Relaxed structures from a DFT study of Sn substituting for Al at the (211) twin boundary in θ-CuAl2

They can include metastable forms and reference structures, such as a clean host or a free molecule. Learned potentials proposed many of the starting structures, and made any amorphous part.

A periodic cell (Al95Cu48Sn), relaxed in r2SCAN with the first 24 atoms held:
144
Lattice="6.8402 -4.8015 0 1.689 9.603 0 0 0 28.1067" pbc="T T T"
Cu 1.464 2.077 0.713
Cu 2.308 6.878 0.713
Al 4.456 -0.753 1.02
Al 5.3 4.048 1.02
Al 5.98 -3.622 1.318
Al 6.825 1.18 1.318
Al 1.536 -0.371 1.495
Al 2.381 4.43 1.495
Al 3.8 1.877 1.702
Al 4.644 6.678 1.702
Cu 6.787 -1.255 1.821
Cu 7.631 3.546 1.821
Cu 1.587 2.341 26.371
Cu 2.431 7.142 26.371
Al 5.429 0.671 26.752
Al 6.273 5.473 26.752
Al 0.71 0.084 27.033
Al 1.554 4.885 27.033
Al 2.979 -1.721 27.088
Al 3.823 3.08 27.088
Al 6.177 -1.979 27.387
Al 7.022 2.823 27.387
Cu 3.087 0.707 27.653
Cu 3.932 5.509 27.653
Cu 5.324 0.291 3.055
Cu 6.167 5.092 3.056
Al 1.451 2.047 3.261
Al 2.296 6.85 3.262
Al 5.307 -2.194 3.704
Al 3.002 -0.58 3.674
Al 6.152 2.607 3.707
Al 3.847 4.222 3.673
Al 7.632 -0.095 4.003
Al 8.476 4.706 4.004
Cu 3.801 1.751 4.235
Cu 4.645 6.553 4.236
Cu 2.288 3.206 5.394
Cu 3.132 8.006 5.399
Al 5.294 0.218 5.605
Al 6.136 5.016 5.608
Al 6.793 -2.443 5.923
Al 7.638 2.359 5.927
Al 2.301 0.741 6.047
Al 3.147 5.54 6.052
Al 3.802 -1.9 6.342
Al 4.644 2.899 6.345
Cu 7.638 -0.117 6.553
Cu 8.481 4.685 6.555
Cu 5.29 -3.448 7.72
Cu 6.137 1.358 7.723
Al 2.285 3.132 7.947
Al 3.128 7.939 7.952
Al 6.106 -1.117 8.32
Al 3.787 0.497 8.268
Al 6.969 3.682 8.341
Al 4.636 5.302 8.283
Al 0.802 1.006 8.683
Al 1.641 5.808 8.678
Cu 3.782 -1.968 8.887
Cu 4.628 2.832 8.893
Cu 2.29 -0.527 10.097
Cu 3.132 4.276 10.083
Al 5.298 -3.467 10.253
Al 6.107 1.307 10.259
Al 0.766 3.398 10.501
Al 1.648 8.218 10.537
Al 3.178 1.771 10.715
Al 4.021 6.617 10.732
Al 4.618 -0.801 11.024
Al 5.52 4.023 10.982
Cu 1.615 5.746 11.217
Cu 0.803 0.94 11.252
Cu 6.106 -2.324 12.316
Cu 6.952 2.483 12.306
Al 2.272 -0.642 12.684
Sn 3.043 4.063 12.792
Al 6.885 -0.04 12.902
Al 7.815 4.731 12.948
Al 4.753 1.69 13.031
Al 5.558 6.548 13.034
Al 2.365 6.845 13.324
Al 1.397 1.882 13.441
Cu 4.586 -0.708 13.611
Cu 5.504 4.119 13.627
Cu 6.215 -2.069 14.784
Cu 7.09 2.717 14.773
Al 3.239 0.774 15.092
Al 4.13 5.609 15.138
Al 2.56 8.438 15.396
Al 6.158 0.391 15.539
Al 1.624 3.613 15.516
Al 7.009 5.177 15.557
Al 3.912 -1.837 15.785
Al 4.755 2.933 15.778
Cu 0.896 1.257 15.929
Cu 1.773 6.064 15.887
Cu 2.377 -0.279 17.137
Cu 3.227 4.52 17.132
Al 7.096 2.756 17.33
Al 6.242 -2.031 17.35
Al 4.71 0.587 17.738
Al 2.398 2.194 17.809
Al 5.552 5.389 17.75
Al 3.234 7.006 17.786
Al 0.059 0.091 18.09
Al 0.913 4.908 18.089
Cu 3.898 -1.739 18.318
Cu 4.748 3.058 18.312
Cu 5.411 -3.197 19.48
Cu 6.257 1.603 19.478
Al 2.403 -0.206 19.688
Al 3.249 4.593 19.684
Al 0.907 2.452 20.013
Al 1.752 7.253 20.008
Al 5.396 -0.728 20.129
Al 6.241 4.069 20.127
Al 3.902 1.912 20.426
Al 4.742 6.712 20.423
Cu 0.061 0.125 20.638
Cu 0.908 4.927 20.637
Cu 2.409 3.455 21.805
Cu 3.252 8.256 21.804
Al 5.413 -3.126 22.031
Al 6.259 1.675 22.032
Al 3.909 -0.49 22.366
Al 1.579 1.127 22.417
Al 4.754 4.312 22.364
Al 2.422 5.929 22.419
Al 6.901 -0.995 22.766
Al 7.746 3.807 22.767
Cu 3.916 1.981 22.971
Cu 4.759 6.781 22.969
Cu 5.403 0.539 24.175
Cu 6.247 5.341 24.175
Al 2.416 3.507 24.332
Al 3.262 8.307 24.332
Al 6.897 -3.39 24.609
Al 7.741 1.411 24.611
Al 4.528 -1.788 24.82
Al 5.373 3.013 24.822
Al 3.072 0.806 25.093
Al 3.917 5.607 25.093
Cu 6.907 -0.909 25.315
Cu 7.752 3.894 25.314

A periodic cell (Al95Cu48Sn), relaxed in r2SCAN with the first 24 atoms held:
144
Lattice="6.8402 -4.8015 0 1.689 9.603 0 0 0 28.1067" pbc="T T T"
Cu 1.464 2.077 0.713
Cu 2.308 6.878 0.713
Al 4.456 -0.753 1.02
Al 5.3 4.048 1.02
Al 5.98 -3.622 1.318
Al 6.825 1.18 1.318
Al 1.536 -0.371 1.495
Al 2.381 4.43 1.495
Al 3.8 1.877 1.702
Al 4.644 6.678 1.702
Cu 6.787 -1.255 1.821
Cu 7.631 3.546 1.821
Cu 1.587 2.341 26.371
Cu 2.431 7.142 26.371
Al 5.429 0.671 26.752
Al 6.273 5.473 26.752
Al 0.71 0.084 27.033
Al 1.554 4.885 27.033
Al 2.979 -1.721 27.088
Al 3.823 3.08 27.088
Al 6.177 -1.979 27.387
Al 7.022 2.823 27.387
Cu 3.087 0.707 27.653
Cu 3.932 5.509 27.653
Cu 5.325 0.289 3.056
Cu 6.171 5.092 3.056
Al 1.453 2.047 3.261
Al 2.298 6.848 3.262
Al 5.312 -2.195 3.709
Al 3.005 -0.583 3.669
Al 6.155 2.606 3.707
Al 3.85 4.221 3.672
Al 7.635 -0.096 4.003
Al 8.481 4.705 4.003
Cu 3.804 1.75 4.234
Cu 4.65 6.55 4.236
Cu 2.293 3.207 5.394
Cu 3.138 8.003 5.397
Al 5.302 0.216 5.605
Al 6.142 5.012 5.607
Al 6.8 -2.445 5.927
Al 7.641 2.356 5.925
Al 2.296 0.74 6.032
Al 3.156 5.538 6.052
Al 3.808 -1.907 6.342
Al 4.65 2.893 6.343
Cu 7.644 -0.117 6.553
Cu 8.485 4.679 6.552
Cu 5.299 -3.45 7.722
Cu 6.149 1.35 7.728
Al 2.291 3.14 7.943
Al 3.14 7.936 7.949
Al 3.793 0.479 8.229
Al 6.127 -1.123 8.337
Al 4.645 5.305 8.285
Al 6.991 3.678 8.35
Al 0.801 0.995 8.681
Al 1.67 5.803 8.686
Cu 3.796 -1.973 8.894
Cu 4.661 2.847 8.88
Cu 2.285 -0.574 10.106
Cu 3.163 4.303 10.105
Al 5.315 -3.488 10.255
Al 6.202 1.29 10.25
Al 0.774 3.421 10.54
Al 1.65 8.188 10.556
Al 4.045 6.591 10.777
Sn 3.272 1.774 10.905
Al 4.672 -0.868 11.018
Al 5.525 4.053 11.036
Cu 0.778 0.888 11.274
Cu 1.661 5.713 11.277
Cu 6.129 -2.342 12.334
Cu 6.958 2.473 12.313
Al 2.247 -0.728 12.736
Al 3.109 4.197 12.779
Al 6.987 -0.081 12.988
Al 7.837 4.714 13.003
Al 5.585 6.536 13.055
Al 4.826 1.758 13.236
Al 1.465 1.967 13.407
Al 2.328 6.782 13.378
Cu 4.602 -0.694 13.599
Cu 5.457 4.134 13.621
Cu 6.213 -2.063 14.791
Cu 7.053 2.727 14.783
Al 3.22 0.757 15.094
Al 4.084 5.591 15.109
Al 1.696 3.648 15.401
Al 2.54 8.441 15.402
Al 6.157 0.377 15.577
Al 6.993 5.189 15.566
Al 3.89 -1.856 15.776
Al 4.729 2.951 15.798
Cu 0.893 1.273 15.909
Cu 1.743 6.08 15.907
Cu 2.364 -0.274 17.134
Cu 3.207 4.527 17.134
Al 6.231 -2.03 17.344
Al 7.078 2.773 17.344
Al 4.687 0.593 17.752
Al 2.375 2.21 17.785
Al 5.534 5.393 17.752
Al 3.223 7.012 17.785
Al 0.051 0.107 18.086
Al 0.897 4.909 18.086
Cu 3.885 -1.738 18.314
Cu 4.73 3.064 18.32
Cu 5.398 -3.193 19.481
Cu 6.244 1.609 19.481
Al 2.392 -0.202 19.685
Al 3.236 4.6 19.686
Al 0.896 2.455 20.009
Al 1.741 7.257 20.009
Al 5.385 -0.727 20.128
Al 6.231 4.075 20.131
Al 3.888 1.914 20.426
Al 4.733 6.717 20.424
Cu 0.052 0.13 20.636
Cu 0.896 4.93 20.636
Cu 2.399 3.458 21.802
Cu 3.243 8.259 21.802
Al 5.406 -3.122 22.032
Al 6.25 1.678 22.032
Al 3.901 -0.487 22.366
Al 1.57 1.13 22.418
Al 4.745 4.314 22.367
Al 2.414 5.932 22.418
Al 6.894 -0.992 22.767
Al 7.739 3.809 22.767
Cu 3.908 1.982 22.97
Cu 4.752 6.784 22.969
Cu 5.398 0.541 24.175
Cu 6.243 5.343 24.175
Al 2.411 3.508 24.331
Al 3.255 8.31 24.331
Al 6.894 -3.39 24.611
Al 7.737 1.412 24.611
Al 4.525 -1.788 24.819
Al 5.369 3.014 24.82
Al 3.069 0.807 25.092
Al 3.913 5.608 25.092
Cu 6.905 -0.908 25.315
Cu 7.749 3.894 25.315

A periodic cell (Al95Cu48Sn), relaxed in r2SCAN with the first 24 atoms held:
144
Lattice="6.8402 -4.8015 0 1.689 9.603 0 0 0 28.1067" pbc="T T T"
Cu 1.464 2.077 0.713
Cu 2.308 6.878 0.713
Al 4.456 -0.753 1.02
Al 5.3 4.048 1.02
Al 5.98 -3.622 1.318
Al 6.825 1.18 1.318
Al 1.536 -0.371 1.495
Al 2.381 4.43 1.495
Al 3.8 1.877 1.702
Al 4.644 6.678 1.702
Cu 6.787 -1.255 1.821
Cu 7.631 3.546 1.821
Cu 1.587 2.341 26.371
Cu 2.431 7.142 26.371
Al 5.429 0.671 26.752
Al 6.273 5.473 26.752
Al 0.71 0.084 27.033
Al 1.554 4.885 27.033
Al 2.979 -1.721 27.088
Al 3.823 3.08 27.088
Al 6.177 -1.979 27.387
Al 7.022 2.823 27.387
Cu 3.087 0.707 27.653
Cu 3.932 5.509 27.653
Cu 5.326 0.292 3.052
Cu 6.171 5.095 3.054
Al 1.455 2.052 3.26
Al 2.3 6.855 3.262
Al 5.311 -2.191 3.704
Al 3.006 -0.575 3.67
Al 6.156 2.61 3.702
Al 3.852 4.228 3.67
Al 7.637 -0.09 3.997
Al 8.481 4.711 4
Cu 3.806 1.755 4.231
Cu 4.651 6.558 4.233
Cu 2.297 3.213 5.39
Cu 3.143 8.017 5.395
Al 5.3 0.22 5.601
Al 6.149 5.029 5.605
Al 6.801 -2.431 5.92
Al 7.65 2.372 5.917
Al 2.311 0.747 6.045
Al 3.157 5.551 6.047
Al 3.808 -1.897 6.342
Al 4.658 2.91 6.326
Cu 7.649 -0.104 6.541
Cu 8.493 4.698 6.55
Cu 5.305 -3.434 7.721
Cu 6.149 1.37 7.706
Al 2.298 3.152 7.936
Al 3.142 7.959 7.952
Al 6.119 -1.104 8.316
Al 3.803 0.505 8.265
Al 6.985 3.696 8.335
Al 4.648 5.32 8.27
Al 0.815 1.022 8.682
Al 1.653 5.827 8.666
Cu 3.795 -1.958 8.894
Cu 4.646 2.852 8.863
Cu 2.3 -0.515 10.102
Cu 3.144 4.292 10.073
Al 6.125 1.322 10.236
Al 5.295 -3.472 10.256
Al 0.79 3.428 10.485
Al 1.653 8.226 10.541
Al 3.197 1.814 10.669
Al 4.03 6.613 10.737
Al 4.621 -0.766 11.022
Al 5.493 4.021 10.987
Cu 0.791 0.938 11.239
Cu 1.631 5.75 11.219
Cu 6.098 -2.304 12.306
Cu 6.937 2.494 12.289
Al 3.212 4.323 12.594
Al 2.249 -0.732 12.677
Al 6.877 0.008 12.869
Al 4.706 1.747 13.016
Al 7.796 4.732 12.951
Al 5.569 6.524 13.045
Al 2.303 6.794 13.348
Sn 1.665 2.131 13.389
Cu 4.579 -0.698 13.599
Cu 5.44 4.098 13.603
Cu 6.15 -2.108 14.803
Cu 7.052 2.711 14.759
Al 4.038 5.545 15.07
Al 3.29 0.716 15.159
Al 2.531 8.414 15.402
Al 6.102 0.399 15.515
Al 6.972 5.152 15.548
Al 1.475 3.639 15.698
Al 3.847 -1.916 15.774
Al 4.726 2.943 15.775
Cu 1.726 6.062 15.895
Cu 0.861 1.226 15.962
Cu 2.347 -0.308 17.148
Cu 3.208 4.516 17.14
Al 7.056 2.747 17.328
Al 6.2 -2.051 17.366
Al 4.694 0.568 17.748
Al 2.386 2.165 17.828
Al 5.529 5.37 17.75
Al 3.208 6.985 17.791
Al 0.031 0.06 18.109
Al 0.885 4.911 18.12
Cu 3.876 -1.76 18.318
Cu 4.723 3.044 18.319
Cu 5.394 -3.214 19.487
Cu 6.234 1.593 19.488
Al 2.386 -0.225 19.697
Al 3.234 4.582 19.691
Al 0.891 2.436 20.024
Al 1.735 7.244 20.017
Al 5.378 -0.745 20.135
Al 6.224 4.058 20.13
Al 3.882 1.896 20.433
Al 4.728 6.697 20.433
Cu 0.891 4.916 20.648
Cu 0.045 0.111 20.651
Cu 2.397 3.445 21.81
Cu 3.24 8.242 21.812
Al 5.403 -3.135 22.037
Al 6.247 1.668 22.039
Al 3.897 -0.498 22.372
Al 1.57 1.116 22.422
Al 4.744 4.303 22.37
Al 2.413 5.919 22.426
Al 6.891 -1.005 22.773
Al 7.736 3.796 22.773
Cu 3.906 1.972 22.976
Cu 4.752 6.772 22.975
Cu 5.396 0.532 24.178
Cu 6.242 5.334 24.179
Al 2.411 3.502 24.333
Al 3.258 8.304 24.335
Al 6.892 -3.393 24.614
Al 7.733 1.409 24.615
Al 4.525 -1.795 24.823
Al 5.368 3.007 24.824
Al 3.068 0.801 25.097
Al 3.913 5.602 25.096
Cu 6.904 -0.911 25.317
Cu 7.75 3.892 25.317

A periodic cell (Al95Cu48Sn), relaxed in r2SCAN with the first 24 atoms held:
144
Lattice="6.8402 -4.8015 0 1.689 9.603 0 0 0 28.1067" pbc="T T T"
Cu 1.464 2.077 0.713
Cu 2.308 6.878 0.713
Al 4.456 -0.753 1.02
Al 5.3 4.048 1.02
Al 5.98 -3.622 1.318
Al 6.825 1.18 1.318
Al 1.536 -0.371 1.495
Al 2.381 4.43 1.495
Al 3.8 1.877 1.702
Al 4.644 6.678 1.702
Cu 6.787 -1.255 1.821
Cu 7.631 3.546 1.821
Cu 1.587 2.341 26.371
Cu 2.431 7.142 26.371
Al 5.429 0.671 26.752
Al 6.273 5.473 26.752
Al 0.71 0.084 27.033
Al 1.554 4.885 27.033
Al 2.979 -1.721 27.088
Al 3.823 3.08 27.088
Al 6.177 -1.979 27.387
Al 7.022 2.823 27.387
Cu 3.087 0.707 27.653
Cu 3.932 5.509 27.653
Cu 5.319 0.29 3.054
Cu 6.164 5.091 3.054
Al 1.447 2.045 3.26
Al 2.291 6.846 3.26
Al 5.302 -2.195 3.703
Al 2.997 -0.582 3.674
Al 6.146 2.606 3.704
Al 3.842 4.219 3.674
Al 7.625 -0.096 4.003
Al 8.47 4.707 4.003
Cu 3.794 1.749 4.235
Cu 4.638 6.55 4.233
Cu 2.277 3.203 5.395
Cu 3.121 8.004 5.394
Al 5.282 0.211 5.604
Al 6.124 5.011 5.603
Al 6.781 -2.448 5.924
Al 7.625 2.354 5.927
Al 2.287 0.736 6.046
Al 3.133 5.538 6.046
Al 3.786 -1.906 6.339
Al 4.631 2.896 6.344
Cu 7.622 -0.121 6.551
Cu 8.465 4.678 6.551
Cu 5.272 -3.454 7.715
Cu 6.118 1.348 7.721
Al 2.266 3.131 7.946
Al 3.108 7.93 7.945
Al 6.097 -1.128 8.328
Al 3.768 0.49 8.274
Al 6.945 3.674 8.339
Al 4.613 5.291 8.278
Al 0.779 0.997 8.674
Al 1.623 5.804 8.68
Cu 3.76 -1.98 8.882
Cu 4.606 2.825 8.888
Cu 2.263 -0.542 10.086
Cu 3.11 4.27 10.09
Al 5.248 -3.511 10.242
Al 6.1 1.31 10.25
Al 0.779 3.376 10.502
Al 1.609 8.191 10.541
Al 3.111 1.793 10.701
Al 3.982 6.594 10.729
Al 4.59 -0.804 10.997
Al 5.44 3.995 11.017
Cu 0.751 0.899 11.225
Cu 1.613 5.725 11.235
Cu 6.066 -2.355 12.28
Cu 6.913 2.454 12.328
Al 2.222 -0.666 12.665
Al 3.072 4.152 12.673
Al 6.847 -0.078 12.787
Al 4.623 1.723 12.94
Al 7.784 4.73 12.957
Al 5.521 6.505 12.997
Al 1.47 1.99 13.292
Al 2.332 6.79 13.327
Cu 4.546 -0.734 13.565
Cu 5.42 4.073 13.58
Cu 6.196 -2.159 14.724
Cu 7.141 2.842 14.783
Al 3.188 0.779 15.026
Al 4.07 5.551 15.047
Al 1.834 3.603 15.324
Al 2.606 8.467 15.351
Sn 6.208 0.372 15.547
Al 7.011 5.197 15.574
Al 3.861 -1.907 15.751
Al 4.745 2.974 15.756
Cu 0.915 1.293 15.9
Cu 1.819 6.123 15.911
Cu 2.406 -0.256 17.109
Cu 3.236 4.548 17.135
Al 6.261 -2.066 17.351
Al 7.142 2.841 17.37
Al 4.663 0.612 17.817
Al 2.389 2.237 17.764
Al 5.551 5.405 17.757
Al 3.251 7.037 17.789
Al 0.11 0.134 18.097
Al 0.961 4.899 18.126
Cu 3.918 -1.73 18.296
Cu 4.762 3.068 18.293
Cu 5.419 -3.187 19.491
Cu 6.279 1.613 19.467
Al 2.421 -0.196 19.684
Al 3.281 4.602 19.694
Al 0.924 2.462 20.01
Al 1.771 7.269 20.014
Al 5.421 -0.724 20.129
Al 6.258 4.078 20.126
Al 3.916 1.924 20.422
Al 4.759 6.731 20.422
Cu 0.08 0.14 20.643
Cu 0.928 4.942 20.648
Cu 2.424 3.461 21.804
Cu 3.268 8.267 21.806
Al 5.428 -3.117 22.037
Al 6.269 1.682 22.029
Al 3.927 -0.485 22.359
Al 1.59 1.137 22.424
Al 4.769 4.314 22.362
Al 2.438 5.938 22.424
Al 6.915 -0.987 22.768
Al 7.757 3.812 22.766
Cu 3.926 1.982 22.968
Cu 4.77 6.787 22.969
Cu 5.41 0.542 24.176
Cu 6.253 5.343 24.175
Al 2.425 3.506 24.333
Al 3.267 8.309 24.335
Al 6.901 -3.389 24.611
Al 7.747 1.414 24.609
Al 4.534 -1.786 24.822
Al 5.377 3.016 24.821
Al 3.077 0.809 25.092
Al 3.921 5.611 25.092
Cu 6.912 -0.906 25.315
Cu 7.755 3.895 25.315

A periodic cell (Al95Cu48Sn), relaxed in r2SCAN with the first 24 atoms held:
144
Lattice="6.8402 -4.8015 0 1.689 9.603 0 0 0 28.1067" pbc="T T T"
Cu 1.464 2.077 0.713
Cu 2.308 6.878 0.713
Al 4.456 -0.753 1.02
Al 5.3 4.048 1.02
Al 5.98 -3.622 1.318
Al 6.825 1.18 1.318
Al 1.536 -0.371 1.495
Al 2.381 4.43 1.495
Al 3.8 1.877 1.702
Al 4.644 6.678 1.702
Cu 6.787 -1.255 1.821
Cu 7.631 3.546 1.821
Cu 1.587 2.341 26.371
Cu 2.431 7.142 26.371
Al 5.429 0.671 26.752
Al 6.273 5.473 26.752
Al 0.71 0.084 27.033
Al 1.554 4.885 27.033
Al 2.979 -1.721 27.088
Al 3.823 3.08 27.088
Al 6.177 -1.979 27.387
Al 7.022 2.823 27.387
Cu 3.087 0.707 27.653
Cu 3.932 5.509 27.653
Cu 5.326 0.291 3.054
Cu 6.169 5.091 3.054
Al 1.453 2.048 3.261
Al 2.298 6.849 3.262
Al 5.308 -2.195 3.704
Al 3.005 -0.581 3.673
Al 6.154 2.607 3.705
Al 3.847 4.221 3.674
Al 7.636 -0.097 4.003
Al 8.479 4.706 4.001
Cu 3.804 1.75 4.233
Cu 4.647 6.55 4.235
Cu 2.292 3.202 5.397
Cu 3.136 8.006 5.396
Al 5.298 0.214 5.602
Al 6.141 5.014 5.604
Al 6.797 -2.442 5.922
Al 7.644 2.357 5.922
Al 2.308 0.738 6.048
Al 3.151 5.538 6.05
Al 3.805 -1.904 6.337
Al 4.647 2.898 6.342
Cu 7.643 -0.12 6.553
Cu 8.487 4.685 6.551
Cu 5.298 -3.447 7.715
Cu 6.144 1.356 7.711
Al 3.129 7.937 7.948
Al 2.289 3.14 7.952
Al 6.128 -1.125 8.339
Al 3.804 0.485 8.261
Al 6.971 3.682 8.333
Al 4.635 5.297 8.279
Al 0.805 1.005 8.683
Al 1.655 5.803 8.684
Cu 3.78 -1.977 8.875
Cu 4.637 2.834 8.891
Cu 2.29 -0.539 10.096
Cu 3.137 4.277 10.114
Al 5.309 -3.465 10.245
Al 6.145 1.299 10.224
Al 1.639 8.213 10.533
Al 3.075 1.806 10.592
Al 0.774 3.418 10.559
Al 3.99 6.603 10.72
Al 4.632 -0.829 10.989
Al 5.501 4.071 10.984
Cu 0.794 0.921 11.261
Cu 1.611 5.727 11.25
Cu 6.094 -2.337 12.328
Cu 6.971 2.505 12.296
Al 2.234 -0.7 12.686
Al 3.092 4.237 12.695
Sn 4.62 1.704 12.925
Al 7.052 -0.127 13.045
Al 7.827 4.737 12.981
Al 5.526 6.515 12.977
Al 1.476 1.974 13.362
Al 2.329 6.801 13.353
Cu 4.581 -0.78 13.615
Cu 5.46 4.139 13.613
Cu 6.242 -2.054 14.797
Cu 7.087 2.761 14.787
Al 3.233 0.743 15.126
Al 4.08 5.576 15.084
Al 1.75 3.628 15.386
Al 2.566 8.441 15.397
Al 6.188 0.373 15.611
Al 7.011 5.196 15.566
Al 3.892 -1.883 15.781
Al 4.756 2.946 15.806
Cu 0.912 1.273 15.902
Cu 1.755 6.077 15.896
Cu 3.221 4.533 17.135
Cu 2.364 -0.279 17.152
Al 6.244 -2.032 17.346
Al 7.096 2.775 17.347
Al 4.681 0.6 17.762
Al 2.386 2.214 17.788
Al 5.544 5.396 17.752
Al 3.229 7.009 17.788
Al 0.059 0.11 18.09
Al 0.91 4.91 18.084
Cu 3.893 -1.736 18.316
Cu 4.74 3.07 18.325
Cu 5.405 -3.19 19.482
Cu 6.249 1.61 19.481
Al 2.399 -0.2 19.694
Al 3.243 4.604 19.689
Al 0.901 2.458 20.007
Al 1.744 7.26 20.01
Al 5.387 -0.724 20.134
Al 6.236 4.078 20.134
Al 3.893 1.919 20.428
Al 4.738 6.719 20.427
Cu 0.057 0.132 20.639
Cu 0.899 4.932 20.634
Cu 2.4 3.46 21.802
Cu 3.246 8.26 21.805
Al 5.409 -3.121 22.035
Al 6.254 1.679 22.034
Al 3.903 -0.487 22.369
Al 1.572 1.132 22.421
Al 4.747 4.315 22.368
Al 2.415 5.934 22.419
Al 6.896 -0.99 22.767
Al 7.741 3.81 22.768
Cu 3.91 1.984 22.97
Cu 4.753 6.784 22.971
Cu 5.399 0.542 24.177
Cu 6.244 5.343 24.176
Al 2.411 3.509 24.332
Al 3.257 8.31 24.332
Al 6.892 -3.388 24.613
Al 7.738 1.412 24.611
Al 4.526 -1.787 24.821
Al 5.369 3.015 24.821
Al 3.07 0.808 25.093
Al 3.914 5.608 25.093
Cu 6.905 -0.907 25.316
Cu 7.75 3.894 25.316

A periodic cell (Al95Cu48Sn), relaxed in r2SCAN with the first 24 atoms held:
144
Lattice="6.8402 -4.8015 0 1.689 9.603 0 0 0 28.1067" pbc="T T T"
Cu 1.464 2.077 0.713
Cu 2.308 6.878 0.713
Al 4.456 -0.753 1.02
Al 5.3 4.048 1.02
Al 5.98 -3.622 1.318
Al 6.825 1.18 1.318
Al 1.536 -0.371 1.495
Al 2.381 4.43 1.495
Al 3.8 1.877 1.702
Al 4.644 6.678 1.702
Cu 6.787 -1.255 1.821
Cu 7.631 3.546 1.821
Cu 1.587 2.341 26.371
Cu 2.431 7.142 26.371
Al 5.429 0.671 26.752
Al 6.273 5.473 26.752
Al 0.71 0.084 27.033
Al 1.554 4.885 27.033
Al 2.979 -1.721 27.088
Al 3.823 3.08 27.088
Al 6.177 -1.979 27.387
Al 7.022 2.823 27.387
Cu 3.087 0.707 27.653
Cu 3.932 5.509 27.653
Cu 5.323 0.29 3.055
Cu 6.167 5.092 3.054
Al 1.45 2.047 3.261
Al 2.295 6.848 3.261
Al 5.306 -2.195 3.704
Al 3.001 -0.582 3.672
Al 6.15 2.607 3.703
Al 3.846 4.22 3.673
Al 7.631 -0.096 4.002
Al 8.475 4.706 4.002
Cu 3.799 1.748 4.234
Cu 4.644 6.551 4.234
Cu 2.287 3.203 5.395
Cu 3.131 8.006 5.396
Al 5.29 0.211 5.604
Al 6.135 5.014 5.603
Al 6.79 -2.447 5.921
Al 7.636 2.355 5.921
Al 2.301 0.737 6.048
Al 3.145 5.539 6.047
Al 3.799 -1.907 6.341
Al 4.644 2.895 6.338
Cu 7.634 -0.122 6.55
Cu 8.478 4.681 6.552
Cu 5.288 -3.453 7.718
Cu 6.135 1.35 7.716
Al 2.281 3.13 7.945
Al 3.126 7.932 7.946
Al 6.115 -1.126 8.333
Al 3.789 0.49 8.276
Al 6.96 3.675 8.335
Al 4.631 5.292 8.275
Al 0.796 1 8.678
Al 1.643 5.799 8.675
Cu 3.778 -1.98 8.883
Cu 4.623 2.823 8.88
Cu 2.29 -0.536 10.086
Cu 3.135 4.261 10.086
Al 5.276 -3.501 10.247
Al 6.119 1.296 10.242
Al 0.796 3.389 10.522
Al 1.645 8.191 10.517
Al 3.162 1.791 10.73
Al 4.004 6.591 10.726
Al 4.622 -0.806 11
Al 5.462 3.994 11.003
Cu 0.787 0.914 11.227
Cu 1.63 5.704 11.226
Cu 6.104 -2.338 12.29
Cu 6.95 2.457 12.275
Al 2.263 -0.662 12.657
Al 3.103 4.121 12.671
Al 6.982 -0.08 12.947
Al 7.804 4.719 12.906
Al 4.715 1.728 12.992
Al 5.553 6.532 12.983
Al 1.502 1.978 13.311
Al 2.373 6.771 13.284
Cu 4.6 -0.694 13.556
Cu 5.44 4.102 13.566
Cu 6.241 -2.028 14.734
Cu 7.103 2.761 14.693
Al 3.232 0.766 15.037
Al 4.109 5.575 15.054
Al 2.645 8.469 15.247
Al 1.715 3.643 15.348
Al 6.984 5.269 15.449
Al 6.139 0.389 15.506
Al 3.899 -1.835 15.733
Al 4.701 2.932 15.709
Cu 1.792 6.069 15.796
Cu 0.9 1.284 15.853
Cu 2.365 -0.269 17.089
Cu 3.217 4.541 17.095
Al 6.221 -2.01 17.289
Sn 7.167 2.871 17.34
Al 4.681 0.594 17.721
Al 2.379 2.222 17.745
Al 5.534 5.438 17.711
Al 3.269 7.013 17.758
Al 0.146 0.251 18.091
Al 0.911 4.856 18.075
Cu 3.897 -1.719 18.288
Cu 4.699 3.076 18.314
Cu 5.4 -3.185 19.463
Cu 6.228 1.605 19.502
Al 2.404 -0.206 19.672
Al 3.242 4.625 19.674
Al 0.911 2.462 19.996
Al 1.781 7.246 20.047
Al 5.39 -0.725 20.112
Al 6.207 4.102 20.171
Al 3.885 1.915 20.422
Al 4.747 6.73 20.421
Cu 0.056 0.127 20.624
Cu 0.905 4.935 20.627
Cu 2.406 3.461 21.794
Cu 3.26 8.27 21.809
Al 5.413 -3.119 22.025
Al 6.26 1.685 22.04
Al 3.915 -0.483 22.361
Al 1.576 1.136 22.409
Al 4.737 4.319 22.393
Al 2.423 5.932 22.429
Al 6.902 -0.988 22.762
Al 7.749 3.817 22.767
Cu 3.912 1.982 22.968
Cu 4.761 6.79 22.973
Cu 5.403 0.542 24.176
Cu 6.25 5.348 24.179
Al 2.414 3.507 24.329
Al 3.263 8.312 24.336
Al 6.9 -3.389 24.607
Al 7.741 1.412 24.612
Al 4.53 -1.785 24.823
Al 5.372 3.016 24.822
Al 3.073 0.81 25.093
Al 3.917 5.61 25.093
Cu 6.908 -0.908 25.314
Cu 7.753 3.894 25.314
